Relaxed structures from a DFT study of Mo(CO) adsorbed on Mo(110) precovered with 10.7 N per nm²

They can include metastable forms and reference structures, such as a clean host or a free molecule. Learned potentials proposed many of the starting structures, and made any amorphous part.

A slab (CMo65N12O), relaxed in rev-vdW-DF2 with the first 32 atoms held:
79
Lattice="10.9074 0 0 -3.6358 10.2836 0 0 0 25" pbc="T T F"
Mo 0 0 6
Mo 2.727 0 6
Mo 5.454 0 6
Mo 8.181 0 6
Mo -0.909 2.571 6
Mo 1.818 2.571 6
Mo 4.545 2.571 6
Mo 7.272 2.571 6
Mo -1.818 5.142 6
Mo 0.909 5.142 6
Mo 3.636 5.142 6
Mo 6.363 5.142 6
Mo -2.727 7.713 6
Mo 0 7.713 6
Mo 2.727 7.713 6
Mo 5.454 7.713 6
Mo 0.909 1.285 8.226
Mo 3.636 1.285 8.226
Mo 6.363 1.285 8.226
Mo 9.089 1.285 8.226
Mo 0 3.856 8.226
Mo 2.727 3.856 8.226
Mo 5.454 3.856 8.226
Mo 8.181 3.856 8.226
Mo -0.909 6.427 8.226
Mo 1.818 6.427 8.226
Mo 4.545 6.427 8.226
Mo 7.272 6.427 8.226
Mo -1.818 8.998 8.226
Mo 0.909 8.998 8.226
Mo 3.636 8.998 8.226
Mo 6.363 8.998 8.226
Mo 1.814 2.586 10.345
Mo 5.458 7.689 10.328
Mo 7.29 2.608 10.443
Mo -1.817 5.138 10.445
Mo 3.63 5.15 10.449
Mo -0.007 7.669 10.421
Mo 1.825 10.276 10.406
Mo 7.268 10.28 10.425
Mo 8.159 0.032 10.531
Mo 4.574 2.517 10.515
Mo -0.902 2.578 10.491
Mo 0.906 5.147 10.461
Mo 6.354 5.138 10.464
Mo 8.17 7.705 10.496
Mo 2.702 7.778 10.54
Mo -0.902 10.244 10.549
Mo 1.21 1.336 12.491
Mo 2.704 3.722 12.497
Mo 4.524 6.608 12.521
Mo 5.998 8.92 12.462
Mo 0.609 8.902 12.64
Mo 6.668 1.372 12.74
Mo 8.23 3.88 12.659
Mo -0.969 6.415 12.652
N 4.483 10.229 12.747
Mo 5.46 3.954 12.767
Mo 1.822 6.326 12.813
N -0.917 10.26 12.796
Mo 9.557 1.409 12.857
Mo 0.112 3.948 12.937
Mo 7.135 6.322 12.932
Mo -2.351 8.858 12.886
Mo 4.041 1.467 12.991
Mo 3.156 8.825 13.295
N 7.232 10.275 13.512
N 5.422 0.017 13.633
N 6.881 2.952 13.782
N 0.392 7.336 13.755
N 9.633 2.995 13.905
N -2.378 7.25 13.906
N 1.6 4.628 14.02
N 5.63 5.641 13.996
N 3.981 3.061 14.055
N 3.291 7.172 14.204
Mo 3.638 5.112 14.497
C 3.607 4.974 16.58
O 3.588 4.892 17.725

A slab (CMo65N12O), relaxed in rev-vdW-DF2 with the first 32 atoms held:
79
Lattice="10.9074 0 0 -3.6358 10.2836 0 0 0 25" pbc="T T F"
Mo 0 0 6
Mo 2.727 0 6
Mo 5.454 0 6
Mo 8.181 0 6
Mo -0.909 2.571 6
Mo 1.818 2.571 6
Mo 4.545 2.571 6
Mo 7.272 2.571 6
Mo -1.818 5.142 6
Mo 0.909 5.142 6
Mo 3.636 5.142 6
Mo 6.363 5.142 6
Mo -2.727 7.713 6
Mo 0 7.713 6
Mo 2.727 7.713 6
Mo 5.454 7.713 6
Mo 0.909 1.285 8.226
Mo 3.636 1.285 8.226
Mo 6.363 1.285 8.226
Mo 9.089 1.285 8.226
Mo 0 3.856 8.226
Mo 2.727 3.856 8.226
Mo 5.454 3.856 8.226
Mo 8.181 3.856 8.226
Mo -0.909 6.427 8.226
Mo 1.818 6.427 8.226
Mo 4.545 6.427 8.226
Mo 7.272 6.427 8.226
Mo -1.818 8.998 8.226
Mo 0.909 8.998 8.226
Mo 3.636 8.998 8.226
Mo 6.363 8.998 8.226
Mo 7.275 2.607 10.331
Mo -0.003 0.01 10.42
Mo 5.457 0.024 10.422
Mo 1.823 2.617 10.407
Mo -1.802 5.122 10.445
Mo 6.36 5.144 10.434
Mo -0.015 7.694 10.429
Mo -0.891 2.523 10.51
Mo 4.539 2.567 10.492
Mo 0.899 5.14 10.456
Mo 3.636 5.126 10.461
Mo 2.703 7.731 10.47
Mo 5.422 7.69 10.46
Mo 8.163 7.729 10.527
Mo 4.591 10.272 10.517
Mo 2.732 0.009 10.56
Mo 6.766 1.413 12.447
Mo 1.184 1.349 12.523
Mo 8.241 3.758 12.522
Mo 2.794 3.768 12.684
Mo -0.913 6.429 12.663
Mo 4.529 6.437 12.66
Mo 7.216 6.373 12.715
Mo 0.577 8.909 12.717
Mo 3.211 8.932 12.75
N 2.744 0.05 12.759
N 8.273 0.107 12.774
Mo 5.599 3.953 12.812
Mo 1.825 6.336 12.768
Mo 6.085 8.959 12.799
Mo 0.053 3.917 12.876
Mo -2.261 8.818 12.944
Mo 4.174 1.41 13.003
Mo 9.598 1.52 13.326
N 5.547 0.055 13.487
N 0.078 0.054 13.678
N 1.516 4.705 13.836
N 0.44 7.398 13.805
N 3.172 7.366 13.824
N 5.838 7.397 13.823
N 4.192 3.07 13.927
N 7.027 4.652 13.965
N -2.289 7.218 14.085
N 9.464 3.22 14.227
Mo 8.845 5.225 14.616
C -0.427 5.561 15.898
O 0.437 5.747 16.625

A slab (Mo64N12), relaxed in rev-vdW-DF2 with the first 32 atoms held:
76
Lattice="10.9074 0 0 -3.6358 10.2836 0 0 0 25" pbc="T T F"
Mo 0 0 6
Mo 2.727 0 6
Mo 5.454 0 6
Mo 8.181 0 6
Mo -0.909 2.571 6
Mo 1.818 2.571 6
Mo 4.545 2.571 6
Mo 7.272 2.571 6
Mo -1.818 5.142 6
Mo 0.909 5.142 6
Mo 3.636 5.142 6
Mo 6.363 5.142 6
Mo -2.727 7.713 6
Mo 0 7.713 6
Mo 2.727 7.713 6
Mo 5.454 7.713 6
Mo 0.909 1.285 8.226
Mo 3.636 1.285 8.226
Mo 6.363 1.285 8.226
Mo 9.089 1.285 8.226
Mo 0 3.856 8.226
Mo 2.727 3.856 8.226
Mo 5.454 3.856 8.226
Mo 8.181 3.856 8.226
Mo -0.909 6.427 8.226
Mo 1.818 6.427 8.226
Mo 4.545 6.427 8.226
Mo 7.272 6.427 8.226
Mo -1.818 8.998 8.226
Mo 0.909 8.998 8.226
Mo 3.636 8.998 8.226
Mo 6.363 8.998 8.226
Mo 10.906 0 10.415
Mo 1.837 2.621 10.389
Mo 7.288 2.609 10.445
Mo -1.819 5.142 10.431
Mo 6.353 5.129 10.441
Mo 0.916 5.157 10.444
Mo -0.012 7.675 10.426
Mo 5.438 7.662 10.376
Mo 1.817 10.282 10.419
Mo 8.174 0.017 10.541
Mo 4.568 2.535 10.493
Mo -0.898 2.573 10.476
Mo 3.635 5.145 10.478
Mo 8.168 7.713 10.482
Mo 2.708 7.752 10.516
Mo -0.921 10.259 10.54
Mo 1.222 1.364 12.494
Mo 6.017 8.916 12.478
Mo 2.75 3.767 12.645
Mo 8.242 3.881 12.644
Mo -0.987 6.415 12.639
Mo 6.714 1.413 12.728
Mo 4.502 6.538 12.654
Mo 0.537 8.879 12.674
Mo 0.067 3.914 12.82
Mo 5.49 3.955 12.774
Mo 1.769 6.342 12.791
Mo 7.188 6.371 12.818
N -0.932 10.274 12.788
N 4.534 10.276 12.765
Mo 4.085 1.401 12.887
Mo 9.585 1.426 12.872
Mo -2.353 8.863 12.908
Mo 3.139 8.896 12.988
N 5.426 0.013 13.542
N 10.884 0.004 13.506
N 6.933 2.946 13.799
N 1.481 4.707 13.845
N 5.772 5.581 13.84
N 0.328 7.346 13.781
N 4.078 2.998 13.89
N 9.631 3.014 13.9
N -2.374 7.264 13.908
N 3.193 7.283 13.94
